Relaxed structures from a DFT study of a free-standing 0.8 nm diameter [110] nanowire of TaAs (I41md); 14 atoms per repeat

They can include metastable forms, forms that only their symmetry keeps from distorting, and reference structures, such as a clean host or a free molecule. Many lattices were held, and may come from another functional.

A wire (7 As and 7 Ta atoms), relaxed in PBEsol:
14
Lattice="4.8713 0 0 0 18.2 0 0 -9.1 15.7617" pbc="T F F"
As 3.602 2.881 4.91
As 1.269 6.219 4.911
Ta 1.191 3.664 5.083
Ta 3.68 5.435 5.084
Ta 1.974 2.48 7.324
Ta 2.898 6.621 7.324
Ta 0 4.55 7.621
As 4.492 1.978 8.263
As 0.379 7.122 8.263
As 2.436 4.55 8.563
Ta 3.857 3.602 10.436
Ta 1.014 5.499 10.436
As 1.374 2.975 11.058
As 3.498 6.125 11.058

A wire (7 As and 7 Ta atoms), relaxed in r2SCAN:
14
Lattice="4.8713 0 0 0 18.2 0 0 -9.1 15.7617" pbc="T F F"
As 0.011 5.187 4.576
As 2.302 1.987 4.929
Ta 4.756 2.753 5.323
Ta 2.458 4.578 5.297
Ta 4.871 4.909 7.339
As 2.477 5.956 7.442
Ta 2.157 3.138 7.533
As 4.583 2.141 7.766
Ta 4.064 7.086 9.323
As 1.572 8.114 9.436
Ta 4.373 3.716 9.789
Ta 1.67 5.481 9.848
As 1.944 2.916 10.361
As 4.162 5.738 11.372
